Relaxed structures: amorphous As41S36Se23

A learned potential made each cell by melting and quenching, and DFT then relaxed it at 0 K.

A cell of the glass, with its volume free (As40S35Se22), relaxed in r2SCAN+rVV10:
97
Lattice="14.0038 0 0 0 14.0038 0 0 0 14.0038" pbc="T T T"
As 3.492 6.067 0.126
As 4.053 13.293 0.225
Se 4.641 4.008 0.364
S 12.772 5.817 0.393
As 9.56 6.662 1.047
S 8.979 13.559 1.002
Se 5.612 0.761 1.349
As 14 8.7 1.726
Se 7.528 5.553 1.799
As 10.721 12.316 1.826
As 6.3 7.635 1.865
S 12.459 13.781 1.94
As 11.293 5.079 1.968
S 1.039 10.707 2.124
S 2.317 1.345 2.199
S 9.753 8.446 2.404
As 3.341 8.665 2.817
As 8.24 0.076 3.068
Se 9.143 2.353 3.096
S 4.672 6.841 3.211
Se 1.358 7.36 3.189
As 4.21 1.042 3.354
S 13.877 3.185 3.435
S 12.26 6.308 3.588
Se 4.886 3.375 3.681
As 0.787 1.229 4.022
Se 12.195 9.805 4.059
Se 10.041 12.758 4.083
As 10.762 7.849 4.325
As 3.183 11.705 4.675
As 2.819 3.924 4.849
S 8.762 5.389 4.903
S 3.689 9.515 4.906
As 12.129 3.223 5.039
As 8.034 3.208 5.054
As 6.326 12.337 5.483
S 1.109 12.038 5.555
S 2.283 1.895 5.67
S 6.953 0.44 6.128
S 12.715 1.232 6.065
As 12.186 10.73 6.273
S 4.332 12.297 6.544
Se 4.351 4.555 6.6
S 12.892 4.477 6.713
As 0.547 10.199 6.732
S 9.563 2.853 6.783
As 9.512 5.118 7.054
Se 7.877 11.356 7.063
As 8.675 13.632 7.426
As 2.183 7.319 7.531
S 11.552 8.954 7.516
As 13.646 2.382 7.797
Se 7.015 7.35 7.961
S 3.704 8.899 8.236
S 0.822 0.094 8.337
As 7.31 4.977 8.256
S 3.118 5.374 8.268
S 0.218 10.846 8.921
Se 10.902 12.076 9.145
Se 7.35 0.254 9.348
S 11.906 2.065 9.317
As 5.082 7.588 9.417
As 12.172 9.996 9.429
Se 0.702 7.439 9.468
As 2.184 1.176 9.687
As 0.201 5.135 9.927
S 4.186 12.076 10.15
Se 8.641 5.238 10.264
As 12.982 0.427 10.495
Se 6.232 9.575 10.462
As 9.087 11.714 10.757
S 4.72 4.569 10.958
S 12.28 5.808 10.951
S 8.806 13.932 10.982
S 9.662 8.434 11.065
As 9.119 3.058 11.179
As 2.578 13.279 11.236
S 0.656 1.739 11.314
As 3.212 6.136 11.62
S 1.447 4.786 11.846
As 4.364 10.587 11.815
As 7.601 7.962 11.94
Se 7.076 2.413 12.31
S 3.86 0.681 12.491
S 10.421 11.57 12.565
Se 11.739 0.788 12.652
As 12.401 4.324 12.664
As 6.215 4.62 12.662
As 10.253 9.372 13.053
Se 13.493 11.604 13.06
Se 10.029 4.082 13.165
Se 5.783 11.736 13.425
Se 1.111 8.532 13.515
S 8.026 9.356 13.647
S 5.141 7.659 13.868
As 1.614 10.855 13.914
As 13.538 13.901 13.956

A cell of the glass, with its volume free (As40S35Se23), relaxed in r2SCAN+rVV10:
98
Lattice="13.8844 0 0 0 13.8844 0 0 0 13.8844" pbc="T T T"
S 7.18 9.514 0.126
Se 1.786 11.552 0.094
S 12.533 1.512 0.284
S 7.729 12.955 0.466
As 13.842 4.911 0.677
Se 3.884 8.482 0.746
S 11.894 11.02 0.672
As 1.673 9.364 1.139
As 8.666 10.948 1.169
As 9.174 6.471 1.277
Se 9.371 2.982 1.434
As 5.37 5.173 1.517
As 12.175 8.85 1.501
Se 4.508 12.715 1.536
As 10.831 0.997 1.704
Se 5.786 2.742 1.77
S 0.844 3.274 1.975
S 0.525 6.453 2.233
As 10.72 4.756 2.333
As 6.683 13.214 2.424
Se 7.172 6.362 2.642
Se 9.947 8.363 2.565
As 4.454 9.042 3.047
Se 1.316 0.041 3.189
As 3.842 2.37 3.188
S 2.356 9.978 3.229
Se 7.589 11.113 3.299
Se 12.269 1.519 3.534
As 1.487 4.798 3.544
As 3.68 13.743 3.532
As 13.579 10.694 3.851
S 4.014 6.995 3.994
S 11.327 10.963 4.163
S 10.163 4.735 4.515
As 8.118 3.773 4.579
S 8.358 1.453 4.667
S 13.633 4.479 4.955
As 0.93 12.506 5.107
As 11.385 0.134 5.331
As 5.048 2.88 5.339
S 13.606 9.164 5.528
S 6.99 8.545 5.553
As 3.09 7.667 5.951
As 11.393 9.536 5.952
Se 3.809 10.044 6.143
S 13.413 13.708 6.338
S 5.21 0.892 6.436
Se 6.551 6.529 6.456
As 2.93 1.133 6.634
S 8.761 11.542 6.587
S 3.243 3.395 6.672
S 6.751 11.768 6.803
As 8.631 1.509 6.92
Se 11.013 1.834 6.99
Se 8.187 3.908 7.038
As 0.673 5.049 6.953
As 5.962 9.641 7.231
S 4.591 6.762 7.45
S 11.699 11.025 7.661
S 12.659 5.963 7.839
S 0.227 3.093 8.101
S 1.497 8.406 8.606
As 9.651 10.943 8.622
S 2.521 0.677 8.827
As 3.79 12.708 8.875
As 12.276 4.057 9.043
S 9.559 13.079 9.408
S 5.212 2.199 9.59
As 3.233 9.529 9.577
S 2.37 5.403 9.799
S 2.123 11.51 9.765
Se 9.869 6.643 9.937
S 11.565 8.186 9.954
As 7.375 2.49 10.148
Se 7.316 4.953 10.086
As 1.208 7.237 10.557
Se 12.56 1.039 10.666
S 6.938 8.633 10.782
As 5.226 13.183 10.935
As 1.394 3.951 11.204
S 13.074 4.581 11.151
As 10.955 13.111 11.175
Se 13.422 10.306 11.298
S 2.861 8.446 11.531
As 4.532 2.592 11.746
As 8.685 7.612 11.808
S 4.918 11.116 11.845
As 11.312 9.304 11.861
As 7.126 10.561 12.002
Se 3.557 0.452 12.211
S 9.666 0.659 12.341
As 11.321 2.253 12.367
As 7.904 5.29 12.379
Se 6.834 2.147 12.465
Se 1.88 5.383 13.122
Se 5.674 5.807 13.123
As 13.466 11.868 13.149
Se 12.057 7.508 13.405

A cell of the glass, with its volume free (As42S37Se23), relaxed in r2SCAN+rVV10:
102
Lattice="13.9983 0 0 0 13.9983 0 0 0 13.9983" pbc="T T T"
S 11.637 7.622 0.131
As 13.816 2.973 0.554
S 12.721 0.999 0.745
As 7.83 3.469 0.941
As 1.666 10.54 0.948
S 7.886 1.186 0.991
Se 8.665 9.741 1.002
S 6.008 7.373 1.064
As 13.628 7.951 1.139
S 13.436 10.199 1.156
Se 5.121 11.085 1.256
S 4.589 4.471 1.538
As 7.41 11.808 1.512
Se 1.665 12.867 1.555
Se 12.271 4.316 1.943
S 1.542 2.524 1.991
As 2.425 4.64 2.217
As 11.128 1.454 2.338
S 10.497 13.231 2.517
Se 9.532 6.696 2.95
S 8.435 3.49 3.113
Se 2.18 10.108 3.299
Se 12.792 7.554 3.38
S 4.803 1.456 3.55
As 3.436 8.029 3.572
As 13.571 5.289 3.712
As 7.568 5.559 3.715
As 4.963 11.205 3.679
S 7.236 11.733 3.766
Se 10.557 10.121 3.967
S 12.306 1.271 4.27
S 2.887 4.305 4.396
As 8.805 8.523 4.357
S 5.236 9.057 4.496
S 13.189 11.927 4.474
As 5.017 3.477 4.551
As 11.306 13.261 4.624
S 1.912 0.677 4.987
S 1.949 7.705 5.299
Se 11.85 4.874 5.36
As 4.097 0.604 5.557
As 12.363 10.169 5.628
S 7.452 0.391 5.975
S 8.109 5.474 5.96
As 9.531 7.228 6.383
S 2.574 11.726 6.45
S 4.499 2.65 6.6
As 1.127 13.389 6.693
As 2.352 6.116 6.927
As 8.086 12.404 6.907
S 10 1.942 7.174
Se 13.376 2.06 7.305
As 13.21 4.524 7.307
Se 4.622 7.042 7.296
As 1.423 9.7 7.425
S 6.086 11.469 7.445
Se 11.386 11.372 7.505
S 8.23 8.47 7.798
As 7.907 1.544 7.905
Se 0.897 7.216 8.419
As 3.78 9.616 8.391
Se 2.388 0.535 8.533
S 11.488 4.706 8.793
As 12.484 9.797 8.943
As 5.572 5.554 8.987
As 0.995 2.392 9.082
As 11.074 2.47 9.103
Se 8.392 13.444 9.135
S 0.511 10.765 9.235
As 5.647 12.695 9.324
As 9.695 8.194 9.497
S 3.381 11.696 9.559
S 3.518 4.976 9.708
S 3.45 8.666 10.439
As 13.861 13.456 10.371
Se 9.072 2.901 10.469
As 3.597 2.888 10.578
Se 6.184 7.278 10.568
As 8.397 6.398 10.688
Se 9.322 10.209 10.758
Se 11.517 13.053 10.909
S 13.959 1.646 10.999
Se 6.256 11.192 11.131
As 11.689 10.653 11.16
Se 5.848 2.451 11.35
As 3.891 10.623 11.518
As 1.529 6.646 11.725
S 0.222 8.493 11.938
As 12.362 7.165 12.049
S 0.82 12.346 12.173
S 13.715 5.356 12.32
As 10.096 1.93 12.44
S 3.691 13.954 12.545
S 2.903 3.366 12.7
S 8.135 0.79 13.018
Se 8.747 6.83 12.998
As 1.573 0.038 13.432
As 4.548 1.907 13.368
As 7.153 8.612 13.517
As 4.852 5.922 13.726
S 9.886 3.655 13.849
Se 2.832 7.229 13.782

A cell of the glass, with its volume free (As40S35Se23), relaxed in r2SCAN+rVV10:
98
Lattice="13.8408 0 0 0 13.8408 0 0 0 13.8408" pbc="T T T"
Se 10.337 6.472 0.048
Se 2.933 8.821 0.044
As 2.449 3.116 0.154
S 9.042 12.808 0.314
As 6.72 3.06 0.459
Se 3.65 12.59 0.556
Se 0.289 3.968 0.741
S 6.75 6.55 0.654
As 11.567 8.496 0.664
S 8.452 9.478 0.67
S 13.642 7.559 0.765
S 8.794 2.326 1.021
As 1.311 12.946 1.175
S 12.116 11.698 1.387
As 9.978 11.992 2.192
S 2.334 6.039 2.348
As 4.39 5.154 2.424
As 7.494 7.137 2.726
S 6.417 11.466 2.85
S 1.346 11.361 2.852
Se 10.187 0.364 3.155
S 5.447 0.764 3.177
S 8.07 5.075 3.445
As 4.559 12.584 3.409
As 3.449 1.912 3.512
Se 11.417 3.671 3.451
Se 4.211 8.721 3.464
As 13.04 11.607 3.485
As 13.14 1.971 3.559
Se 10.776 7.14 3.784
As 2.106 7.651 3.944
As 13.212 5.221 4.037
S 12.889 9.429 4.045
As 5.469 6.78 4.068
S 4.487 3.746 4.226
S 0.751 3.433 4.535
As 10.771 9.297 4.886
As 6.701 10.53 4.946
As 9.267 5.89 5.258
As 11.056 13.444 5.306
S 12.87 0.9 5.567
S 2.895 1.049 5.576
S 2.614 6.213 5.646
S 8.535 11.708 5.579
Se 4.822 11.775 5.918
S 8.048 7.545 5.991
S 12.729 5.989 6.124
As 7.741 13.788 6.128
S 9.696 0.968 6.532
Se 1.26 9.231 6.731
As 3.155 2.854 6.911
S 4.697 8.596 7.126
S 11.347 9.065 7.083
As 6.54 4.724 7.281
Se 5.487 2.532 7.535
As 2.741 7.487 7.503
S 1.907 12.521 7.556
As 13.524 4.536 7.668
Se 11.569 3.244 8.097
As 9.457 9.859 8.063
As 5.153 13.346 8.071
As 10.045 5.101 8.34
As 12.621 11.891 8.28
S 8.231 3.704 8.42
S 7.349 13.291 8.35
As 1.99 10.506 8.636
As 6.106 7.815 8.713
S 5.377 5.69 9.005
S 12.961 0.154 9.101
Se 2.358 2.004 9.069
Se 13.188 6.474 9.142
Se 10.484 11.732 9.312
As 1.351 13.673 9.465
S 0.091 10.748 9.825
Se 9.277 8.325 9.931
S 4.588 12.16 9.864
As 6.322 10.723 10.399
As 11.569 8.516 10.627
Se 9.96 5.086 10.742
Se 5.096 8.667 10.761
As 6.765 2.078 11.229
Se 8.98 1.077 11.298
As 12.034 6.128 11.316
Se 1.731 6.051 11.624
S 7.153 4.064 12.3
Se 1.359 1.532 12.47
S 6.396 11.487 12.509
As 13.203 2.89 12.599
S 11.576 9.682 12.573
Se 3.46 4.946 12.71
As 0.953 8.119 12.737
As 2.912 10.958 12.72
As 8.635 10.999 12.826
As 9.931 2.613 12.908
Se 0.623 11.656 13.105
S 5.841 1.288 13.165
As 8.281 7.606 13.203
S 11.765 1.343 13.438

A cell of the glass, with its volume free (As42S37Se23), relaxed in r2SCAN+rVV10:
102
Lattice="14.0606 0 0 0 14.0606 0 0 0 14.0606" pbc="T T T"
As 9.136 9.916 0.306
Se 6.753 10.177 0.347
S 4.227 1.747 0.566
As 1.217 0.285 0.832
As 4.342 5.983 0.816
As 1.086 6.89 1.022
As 11.72 6.265 1.25
S 11.663 0.976 1.366
S 12.045 8.488 1.74
As 13.107 13.303 1.714
S 0.895 10.402 1.767
Se 6.302 6.858 1.944
S 9.343 12.671 2.004
Se 13.735 5.193 2.069
S 2.924 6.969 2.331
S 2.537 13.143 2.276
S 1.135 1.968 2.366
As 7.407 4.735 2.464
As 0.045 8.477 2.61
Se 8.819 8.966 2.576
As 8.932 0.662 2.895
S 10.754 3.651 2.895
S 5.66 3.558 3.226
As 7.616 11.857 3.237
As 12.013 1.803 3.477
Se 4.825 9.943 3.545
S 6.973 13.998 3.789
As 1.587 0.315 3.915
Se 12.073 10.906 4.133
S 2.506 4.429 4.331
Se 8.309 5.758 4.49
As 4.643 5.118 4.576
As 2.691 9.367 4.553
As 9.953 9.7 4.588
Se 10.392 0.659 4.852
Se 3.639 1.057 4.953
As 10.324 4.466 4.975
S 11.52 6.415 5.069
S 8.665 11.403 5.218
As 4.905 11.669 5.282
S 13.536 3.567 5.425
S 2.65 11.476 5.517
As 13.653 5.835 5.669
As 5.659 8.301 6.045
As 2.654 2.978 6.103
S 3.406 7.908 6.172
As 12.384 10.507 6.476
Se 4.743 3.971 6.703
S 0.103 9.029 6.723
As 6.476 0.923 7.118
S 13.743 12.195 7.13
Se 5.635 10.394 7.208
S 8.43 13.863 7.516
As 12.673 3.356 7.562
As 8.2 6.704 7.973
S 5.976 7.058 7.958
As 1.107 10.608 8.047
Se 13.563 5.504 8.122
Se 8.838 9.113 8.133
As 9.306 1.751 8.246
As 3.129 13.738 8.32
S 5.382 13.372 8.392
S 7.223 2.605 8.48
Se 14.027 1.689 8.687
S 3.575 1.848 8.889
As 11.06 9.424 9.212
As 2.896 6.072 9.556
As 1.756 2.926 9.707
S 8.277 5.747 9.988
As 8.246 11.302 10.014
Se 4.828 4.68 10.147
S 3.475 8.187 10.173
Se 0.078 10.202 10.253
S 3.054 12.495 10.265
Se 9.976 0.934 10.44
Se 11.441 7.348 10.385
S 6.796 9.769 10.785
As 11.377 2.838 10.928
S 10.321 10.76 10.89
As 0.899 12.393 11.041
As 6.346 6.313 11.125
S 5.342 1.462 11.629
Se 1.569 5.802 11.58
As 1.93 1.693 11.854
S 7.758 12.664 11.866
As 8.051 3.033 12.004
As 2.463 7.955 12.204
Se 12.731 1.359 12.272
As 6.072 11.255 12.352
S 10.112 3.887 12.494
As 11.424 8.266 12.585
As 3.989 2.99 12.688
S 0.235 2.796 12.89
Se 6.966 4.961 13.023
S 1.777 11.691 13.03
S 12.509 6.35 13.18
S 4.48 7.587 13.276
S 9.303 7.862 13.39
As 5.857 0.539 13.639
As 0.016 10.407 13.747
Se 12.307 12.059 13.873
Se 7.945 1.782 14.047

A cell of the glass, with its volume free (As40S35Se23), relaxed in r2SCAN+rVV10:
98
Lattice="13.9407 0 0 0 13.9407 0 0 0 13.9407" pbc="T T T"
As 1.967 5.571 0.094
As 0.981 10.812 0.179
As 12.632 6.381 0.432
Se 10.373 7.334 0.454
Se 9.573 1.951 0.599
S 2.474 9.103 0.575
S 12.4 13.533 0.55
As 10.154 13.547 0.843
S 6.399 4.87 0.902
Se 1.562 0.622 0.992
As 13.288 1.624 1.038
S 5.69 9.324 1.203
As 7.727 10.3 1.418
S 11.891 4.57 1.648
As 9.74 5.25 1.586
S 2.946 4.502 1.805
S 5.676 1.69 1.922
As 12.047 10.478 1.85
As 4.73 11.236 2.009
As 4.757 5.887 2.118
S 13.656 7.398 2.166
Se 0.378 10.955 2.513
S 6.815 12.061 2.521
As 6.964 3.44 2.614
As 11.754 8.211 3.04
S 9.865 13.653 3.094
Se 12.854 1.724 3.411
As 4.353 0.675 3.469
Se 9.307 5.953 3.911
As 12.01 13.448 3.88
S 2.683 2.121 4.05
Se 5.565 4.713 4.093
S 6.097 8.745 4.583
S 9.241 9.823 4.848
S 2.855 9.933 4.785
As 10.149 3.907 4.883
Se 0.787 4.768 4.89
Se 12.894 8.908 5.015
S 3.367 6.779 5.197
Se 3.555 11.953 5.335
S 5.281 1.028 5.519
S 11.243 0.064 5.93
As 3.859 2.824 5.867
As 4.302 8.704 5.998
Se 0.15 11.635 6.147
Se 8.201 3.271 6.182
As 1.338 6.739 6.217
As 7.709 8.705 6.172
As 11.02 9.875 6.271
As 13.36 3.601 6.445
S 11.471 4.929 6.443
As 1.167 0.596 6.487
S 5.989 6.025 7.289
As 2.15 12.423 7.274
S 2.375 2.187 7.512
As 12.426 12.787 7.518
As 8.088 5.205 7.628
Se 6.836 10.521 7.612
S 10.326 8.221 7.71
As 9.058 11.343 8.044
S 1.91 5.473 8.053
S 13.812 0.403 8.365
S 0.096 4.658 8.422
As 12.423 7.686 8.436
Se 8.642 13.687 8.512
Se 2.612 8.689 8.813
S 4.943 1.116 8.928
S 12.946 9.78 9.157
Se 11.418 2.784 9.334
As 5.766 7.126 9.278
S 7.498 3.919 9.398
As 3.647 10.653 9.825
As 10.446 4.928 9.92
S 7.885 7.357 10.034
S 9.57 10.898 10.202
As 6.681 1.014 10.389
As 3.804 2.47 10.356
As 0.761 9.062 10.394
Se 12.024 6.677 10.605
As 9.399 13.077 10.768
S 11.639 13.483 10.763
As 6.833 5.523 10.868
S 1.65 11.103 10.886
S 6.052 12.889 11.14
S 2.49 0.982 11.497
As 11.862 1.688 11.474
Se 4.919 9.594 11.623
Se 5.646 2.532 12.014
As 9.489 2.193 12.129
Se 10.039 4.536 12.264
As 2.983 8.433 12.399
S 1.25 3.75 12.907
Se 4.031 6.341 12.931
S 7.834 11.114 13.238
As 6.599 13.038 13.33
As 2.783 2.127 13.45
Se 12.75 9.795 13.568
Se 4.32 12.486 13.928
